Relaxed surfaces of SiMo2 (P4/nmm)

Miller indices refer to the conventional cell with roughly a = 3.2 Å, c = 8.7 Å. A slab's termination, or an adsorbate's site, needn't be the most stable one. Unless it was free, the lattice is the bulk crystal's, which may come from another functional.

A (001) slab (4 Mo and 2 Si atoms), relaxed in r2SCAN:
6
Lattice="3.1798 0 0 0 3.1798 0 0 0 21.8319" pbc="T T F"
Si 2.385 2.385 7.393
Mo 0.795 0.795 8.574
Mo 2.385 2.385 10.13
Mo 0.795 0.795 11.702
Mo 2.385 2.385 13.258
Si 0.795 0.795 14.439

A (001) slab with H2O added as an adsorbate (2 H, 16 Mo, 1 O and 8 Si atoms), relaxed in r2SCAN with the first 12 atoms held:
27
Lattice="6.3595 0 0 0 6.3595 0 0 0 21.8319" pbc="T T F"
Si 2.385 2.385 6.143
Si 5.565 2.385 6.143
Si 2.385 5.565 6.143
Si 5.565 5.565 6.143
Mo 0.795 0.795 7.324
Mo 3.975 0.795 7.324
Mo 0.795 3.975 7.324
Mo 3.975 3.975 7.324
Mo 2.385 2.385 8.88
Mo 5.565 2.385 8.88
Mo 2.385 5.565 8.88
Mo 5.565 5.565 8.88
Mo 0.796 0.794 10.408
Mo 3.978 3.971 10.449
Mo 3.97 0.792 10.502
Mo 0.797 3.979 10.503
Mo 2.377 2.375 12.006
Mo 5.57 2.379 11.987
Mo 2.386 5.563 11.994
Mo 5.575 5.571 12.005
Si 0.782 0.807 13.136
Si 3.984 3.965 13.188
Si 3.981 0.803 13.327
Si 0.786 3.968 13.33
O 1.012 0.568 15.095
H 1.978 0.704 15.19
H 0.878 5.958 15.181

A (001) slab with NH3 added as an adsorbate (3 H, 16 Mo, 1 N and 8 Si atoms), relaxed in r2SCAN with the first 12 atoms held:
28
Lattice="6.3595 0 0 0 6.3595 0 0 0 21.8319" pbc="T T F"
Si 2.385 2.385 6.143
Si 5.565 2.385 6.143
Si 2.385 5.565 6.143
Si 5.565 5.565 6.143
Mo 0.795 0.795 7.324
Mo 3.975 0.795 7.324
Mo 0.795 3.975 7.324
Mo 3.975 3.975 7.324
Mo 2.385 2.385 8.88
Mo 5.565 2.385 8.88
Mo 2.385 5.565 8.88
Mo 5.565 5.565 8.88
Mo 0.795 0.795 10.409
Mo 3.974 3.974 10.449
Mo 3.975 0.794 10.5
Mo 0.795 3.976 10.501
Mo 2.379 2.379 11.993
Mo 5.57 2.379 11.993
Mo 2.379 5.57 11.995
Mo 5.57 5.57 11.997
Si 0.794 0.796 13.151
Si 3.974 3.973 13.189
Si 3.973 0.798 13.333
Si 0.796 3.971 13.336
N 0.774 0.758 15.109
H 6.219 1.071 15.429
H 0.93 6.153 15.399
H 1.507 1.36 15.475
